Relaxed structures: amorphous Co50Fe32B18

A learned potential made each cell by melting and quenching, and DFT then relaxed it at 0 K.

A cell of the glass, with its volume free (18 B, 50 Co and 32 Fe atoms), relaxed in r2SCAN:
100
Lattice="10.081 0 0 0 10.081 0 0 0 10.081" pbc="T T T"
Fe 4.017 2.679 0.037
Co 2.013 4.477 0.119
Fe 5.948 4.286 0.235
B 9.168 8.4 0.273
Fe 6.662 2.017 0.379
B 3.95 4.856 0.42
Fe 4.838 0.149 0.5
Co 1.366 2.188 0.475
Fe 1.265 8.529 0.464
Co 5.139 6.484 0.804
B 8.107 3.912 0.901
B 9.219 5.341 1.013
Fe 9.058 1.908 1.1
B 0.874 0.365 1.242
Fe 3.637 8.304 1.696
Co 2.837 0.618 1.793
Co 9.077 9.715 1.777
Co 1.013 6.339 1.942
Fe 6.461 8.325 1.888
Co 0.569 3.852 1.973
Fe 7.118 5.657 1.952
Co 8.961 7.241 1.977
Co 3.146 5.726 2.111
Fe 5.038 2.028 2.172
Fe 2.787 3.127 2.201
Co 6.964 0.558 2.288
Co 4.949 4.431 2.302
Co 7.155 3.144 2.512
Fe 0.916 8.798 2.806
Co 0.572 1.493 2.862
B 9.078 2.963 2.922
Fe 9.261 5.131 3.24
Co 5.142 6.888 3.376
Co 4.863 9.722 3.402
B 3.68 1.461 3.529
Fe 2.683 7.23 3.82
Fe 8.446 8.663 3.776
Fe 8.491 1.271 4.007
Fe 1.792 4.714 4.035
B 0.161 3.357 4.128
B 3.958 5.398 4.145
Fe 2.546 9.888 4.083
Co 3.939 3.314 4.268
Co 6.042 4.523 4.3
Fe 7.559 6.307 4.347
B 6.8 9.992 4.27
Co 6.055 1.838 4.379
Co 1.878 2.127 4.547
Fe 0.278 7.1 4.516
Co 8.137 3.552 4.817
Co 0.31 10.042 4.875
Co 6.411 8.168 5.087
Fe 4.124 8.456 5.393
Co 3.928 1.215 5.534
Fe 9.931 4.999 5.729
B 3.813 4.614 5.797
Co 0.022 2.327 5.918
Co 2.403 5.977 5.908
Co 5.059 6.154 5.93
Co 1.934 8.461 5.88
Fe 8.18 9.589 5.936
Co 8.523 7.198 6.249
Fe 5.817 0.116 6.251
Fe 5.337 3.266 6.265
B 10.049 8.619 6.331
Fe 7.552 1.89 6.532
Co 2.483 3.314 6.533
Co 1.951 0.722 6.635
Co 7.187 5.06 6.634
B 5.131 7.902 7.121
Co 0.716 6.912 7.206
Co 9.78 0.415 7.268
Co 8.906 3.67 7.45
Co 3.878 9.589 7.629
Co 3.344 7.211 7.665
Co 4.028 1.937 7.845
B 9.226 5.76 7.752
Co 6.849 8.464 7.759
B 7.862 0.133 7.935
Fe 1.174 4.773 7.969
B 7.75 6.671 8.05
Fe 0.693 2.211 8.241
Fe 3.863 4.66 8.195
Co 1.488 8.904 8.195
Co 6.394 3.296 8.294
Fe 5.733 6.147 8.319
Fe 9.136 8.375 8.3
Co 6.004 0.9 8.471
B 2.456 3.072 8.727
Co 8.384 1.868 8.863
Co 2.514 0.704 9.247
Co 7.898 5.074 9.267
Co 5.109 8.255 9.39
B 3.158 8.772 9.503
Co 9.943 0.19 9.611
Co 0.004 6.475 9.679
Co 9.799 3.837 9.766
Fe 2.782 6.658 9.835
Co 7.45 7.311 9.998
Co 7.426 9.723 9.963

A cell of the glass, with its volume free (18 B, 50 Co and 32 Fe atoms), relaxed in r2SCAN:
100
Lattice="10.0845 0 0 0 10.0845 0 0 0 10.0845" pbc="T T T"
Fe 9.959 0.407 0.023
Fe 2.268 1.53 0.04
Co 3.977 3.592 0.146
B 4.528 1.658 0.158
Co 3.959 9.775 0.158
Fe 8.079 1.947 0.672
Co 2.682 5.617 0.805
Co 9.565 4.222 0.871
Fe 0.368 6.495 1.045
B 0.46 8.724 1.009
Co 1.758 3.454 1.139
Co 8.025 6.173 1.054
Co 2.412 8.024 1.249
Co 6.094 8.053 1.219
Fe 6.054 0.377 1.301
Co 5.893 2.799 1.345
Fe 5.703 5.261 1.383
Co 8.488 8.519 1.592
Co 1.739 0.085 1.953
Fe 10.017 2.035 1.952
Co 3.702 1.65 2.053
B 9.729 10.018 2.096
Co 3.695 4.112 2.382
Fe 7.729 3.907 2.467
Fe 4.332 6.915 2.507
Co 4.193 9.466 2.635
B 1.908 6.604 2.658
Co 1.059 4.778 2.886
Co 7.893 0.87 3.003
Co 6.751 6.564 3.087
Fe 0.354 8.249 3.107
Fe 9.102 5.986 3.206
Co 1.763 2.555 3.294
Fe 5.789 1.899 3.486
Fe 6.294 8.982 3.695
Co 5.527 4.429 3.822
Fe 2.629 8.181 3.858
Co 10.083 0.619 3.979
Co 9.528 3.32 4.04
Fe 3.122 5.498 4.1
Co 2.328 0.495 4.241
B 7.553 5.007 4.294
Co 3.752 2.869 4.361
Co 1.044 6.415 4.701
Co 4.486 0.511 4.933
Fe 5.059 6.696 4.879
B 9.423 7.367 4.864
B 4.28 8.604 4.892
Co 7.412 3.018 4.973
B 0.814 2.145 5.122
Co 1.61 4.048 5.22
Co 6.734 0.716 5.336
Co 0.824 8.74 5.431
Fe 8.492 9.215 5.403
Fe 7.449 7.008 5.454
Fe 9.092 5.17 5.745
B 0.895 0.622 5.978
Fe 9.02 1.499 6.002
Co 6.389 4.94 5.978
Fe 2.677 1.994 6.216
Fe 5.29 2.616 6.184
Co 3.895 4.662 6.187
Fe 3.019 7.164 6.159
Co 5.768 8.7 6.229
Fe 2.762 9.612 6.432
B 7.154 1.979 6.92
Fe 0.15 3.401 6.936
Co 9.708 7.255 6.895
Fe 1.291 5.615 6.987
B 2.288 3.787 7.265
Co 4.838 0.515 7.406
Co 5.307 6.685 7.369
B 1.388 8.157 7.406
Co 7.329 0.029 7.471
Co 7.898 3.754 7.468
B 7.407 5.775 7.503
Co 9.795 9.671 7.548
Co 7.7 7.836 7.806
Co 1.167 1.515 8.031
Fe 5.555 4.27 8.093
Co 3.666 2.608 8.222
Fe 3.571 8.336 8.216
B 3.059 0.574 8.362
Fe 8.731 1.718 8.418
Fe 3.312 5.415 8.37
Co 9.159 5.653 8.714
Fe 6.186 1.883 8.928
Co 5.805 8.802 8.912
B 9.352 3.651 8.955
Co 1.575 6.886 9.004
Co 1.323 4.16 9.058
Co 1.675 9.336 9.182
Co 6.516 6.293 9.319
Co 9.571 8.067 9.403
B 4.779 5.329 9.704
Fe 7.359 4.123 9.832
Co 7.707 9.831 9.753
B 0.194 2.475 9.897
B 7.612 7.822 9.912
Co 4.276 7.199 10.059

A cell of the glass, with its volume free (18 B, 50 Co and 32 Fe atoms), relaxed in r2SCAN:
100
Lattice="10.0773 0 0 0 10.0773 0 0 0 10.0773" pbc="T T T"
Co 4.703 0.07 0.308
Fe 1.586 5.061 0.477
Fe 8.679 0.224 0.656
B 0.183 3.37 0.721
B 4.362 8.189 0.688
Co 4.081 4.581 0.787
Co 2.509 8.865 0.861
Fe 4.972 2.29 1.018
Fe 0.77 7.309 1.01
Co 6.55 4.345 1.063
Fe 5.472 6.576 1.103
B 6.689 0.828 1.265
Fe 9.179 5.355 1.314
Fe 8.227 2.66 1.436
Co 8.555 8.102 1.51
Co 6.362 8.787 1.751
Fe 2.785 0.946 1.857
Co 0.347 1.564 1.909
Co 2.106 3.371 1.92
Co 3.252 6.774 1.852
B 5.316 0.529 2.301
Co 0.37 9.293 2.37
Co 7.416 6.26 2.507
B 3.156 4.966 2.595
Fe 4.114 8.941 2.714
Co 0.052 3.823 2.785
B 9.62 7.027 2.831
B 2.008 8.088 2.791
Co 8.176 0.334 2.884
Co 6.38 2.16 3.027
Co 4.074 3.147 3.007
Fe 5.247 5.168 3.088
Fe 1.314 5.896 3.116
B 8.929 2.185 3.39
Co 7.755 4.014 3.497
Co 5.62 7.459 3.811
Co 4.206 1.048 3.921
Co 8.07 8.035 3.891
Co 1.936 2.35 4.136
Co 6.272 9.806 4.131
Fe 2.166 9.793 4.161
Co 10.036 0.677 4.355
Fe 3.333 7.097 4.379
Fe 9.293 5.767 4.504
Co 0.484 8.04 4.495
B 1.037 4.447 4.607
Fe 3.138 4.672 4.678
Co 5.635 3.654 4.903
Co 6.952 5.842 4.927
Fe 7.65 1.617 5.027
Co 9.764 3.085 4.967
B 3.742 2.681 5.054
B 4.913 5.723 5.149
Fe 4.309 9.206 5.436
B 2.193 8.273 5.582
B 1.215 1.409 5.757
Fe 1.482 6.189 5.79
Fe 8.636 9.408 5.755
B 7.987 7.287 5.858
Co 5.504 1.474 6.008
Co 7.798 3.813 6.03
B 6.475 9.657 6.136
Co 3.145 1.145 6.259
Fe 5.636 7.349 6.431
Fe 1.821 3.499 6.481
Co 1.08 9.586 6.512
B 5.869 5.05 6.554
Fe 9.524 1.797 6.802
Co 4.2 3.454 6.827
Co 9.768 4.801 6.791
Fe 3.751 5.721 6.98
Co 9.735 7.43 6.956
Fe 3.182 7.961 7.274
Co 7.63 5.903 7.391
Co 7.325 0.941 7.523
Co 7.447 8.401 7.562
Co 5.1 9.774 7.644
Co 6.302 3.379 7.711
Co 1.484 1.536 7.932
B 8.211 2.872 7.919
Co 1.63 5.848 8.075
Co 9.46 9.932 8.124
Fe 4.32 1.807 8.534
Co 0.581 3.793 8.7
Co 1.263 8.091 8.695
Fe 2.88 9.89 8.74
Co 3.077 4.03 8.794
Fe 5.451 5.437 8.752
Fe 5.193 7.806 8.876
Co 9.614 6.045 9.02
Fe 9.456 1.976 9.371
Co 8.142 4.251 9.365
Co 9.143 8.215 9.431
B 5.33 3.543 9.51
Fe 6.893 9.509 9.525
Fe 6.847 2.014 9.618
Co 3.231 6.727 9.559
Fe 7.406 6.679 9.867
Co 1.992 2.26 10.039
Co 0.848 0.082 10.069

A cell of the glass, with its volume free (18 B, 50 Co and 32 Fe atoms), relaxed in r2SCAN:
100
Lattice="10.0857 0 0 0 10.0857 0 0 0 10.0857" pbc="T T T"
B 7.864 5.957 0.25
Co 8.241 8.009 0.208
Fe 3.667 8.432 0.223
Co 1.333 2.739 0.332
Co 5.004 3.265 0.255
Co 1.553 7.015 0.277
Co 6.337 9.448 0.416
Fe 4.66 0.907 0.643
Fe 9.512 4.481 0.77
B 9.607 6.597 0.841
B 4.882 5.173 0.888
Co 9.444 1.931 1.014
B 1.832 8.983 1.048
Co 2.688 4.483 1.105
Co 6.91 1.684 1.312
Co 6.015 6.779 1.333
Co 6.917 4.538 1.495
B 3.138 9.98 1.829
B 8.254 3.112 1.9
Co 8.665 10.041 1.934
Fe 3.097 2.192 2.035
Co 3.536 6.421 1.963
Fe 0.02 8.26 1.999
Fe 1.101 0.656 2.109
B 5.232 2.506 2.166
Co 0.857 5.904 2.385
Co 4.553 8.568 2.364
Fe 0.821 3.431 2.49
Co 8.326 6.614 2.465
Fe 6.942 8.656 2.511
Co 4.776 4.39 2.731
Co 5.325 0.647 2.933
Fe 2.21 8.219 2.952
Co 8.835 4.457 3.198
Co 6.846 2.9 3.42
B 5.757 7.183 3.37
Fe 9.215 1.936 3.527
B 8.76 8.775 3.627
Co 2.655 4.456 3.737
Co 6.581 5.396 3.821
Co 3.116 0.115 3.943
Co 7.408 0.25 4.128
B 2.018 6.393 4.076
Fe 1.626 2.008 4.183
Co 4.159 2.465 4.153
Co 0.305 9.877 4.247
Co 4.141 6.49 4.298
Co 10.083 7.368 4.333
B 8.498 5.903 4.559
Co 5.277 8.827 4.578
Fe 0.515 4.877 4.738
Co 7.45 7.662 4.658
B 4.908 0.744 4.923
B 8.168 1.63 5.332
Fe 6.186 2.438 5.525
Fe 8.315 3.849 5.472
Co 4.703 4.335 5.486
Fe 2.166 8.004 5.452
Co 2.454 3.243 5.911
Co 10.057 2.247 5.981
B 4.182 7.491 5.952
Fe 8.629 9.34 6.005
Co 1.722 0.52 6.109
Co 6.881 5.699 6.068
Fe 2.745 5.64 6.229
Fe 3.825 9.584 6.293
Fe 6.314 0.243 6.355
Fe 9.31 6.514 6.4
B 0.497 8.587 6.42
Co 4.202 1.799 6.715
Co 5.938 8.006 6.766
Co 0.523 4.485 7.011
Co 4.981 5.878 7.329
Fe 7.994 1.862 7.361
Co 6.007 3.598 7.586
Co 9.933 0.464 7.686
Fe 8.199 4.519 7.791
Fe 1.317 6.836 7.781
Fe 3.531 7.702 7.873
Co 1.958 2.057 8.02
Co 3.631 3.935 7.986
Co 7.569 6.821 8.074
Co 1.86 9.279 8.079
Co 9.54 8.271 8.201
Fe 7.333 9.264 8.18
Co 4.634 9.843 8.469
Fe 9.794 2.901 8.653
Fe 6.162 1.461 8.805
B 4.079 1.841 8.763
Co 9.584 5.996 9.026
Co 1.63 4.648 9.054
Fe 5.672 7.613 9.191
Co 6.176 5.257 9.367
Fe 3.665 5.926 9.441
B 0.528 1.188 9.459
Fe 8.385 0.628 9.61
Fe 7.601 3.182 9.725
B 3.135 2.782 9.802
Fe 2.48 0.592 9.975
Co 0.267 9.437 10.03
